Relaxed structures from a DFT study of the gas-phase reaction HfCp2Cl2 + cyclo[NHSiH2NHSiH2] → Hf(cyclo[NSiH2NHSiH2])CpCl2 + CpH; second reactant: a molecular model of a silazane ring of two Si, surface modeled: silicon nitride

They can include metastable forms and fragments. Learned potentials proposed many of the starting structures.

A free molecule (5 C, 2 Cl, 10 H, 1 Hf, 2 N and 2 Si atoms, singlet), relaxed in ωB97X-D3(BJ):
22
pbc="F F F"
Hf 0.535 0.062 1.124
C 1.702 -0.254 -1.058
H 1.306 -1.005 -1.742
C 2.669 -0.473 -0.045
H 3.148 -1.423 0.188
C 2.875 0.756 0.637
H 3.54 0.913 1.487
C 2.041 1.735 0.04
H 1.953 2.775 0.352
C 1.312 1.111 -1.004
H 0.581 1.599 -1.65
Cl 0.021 1.75 2.703
Cl 0.854 -1.891 2.418
N -1.195 -0.331 0.191
Si -2.632 -1.156 0.763
H -3.277 -0.519 1.939
H -2.416 -2.592 1.074
N -3.375 -0.829 -0.77
H -4.282 -1.012 -1.156
Si -1.964 -0.014 -1.336
H -2.129 1.431 -1.655
H -1.268 -0.633 -2.499
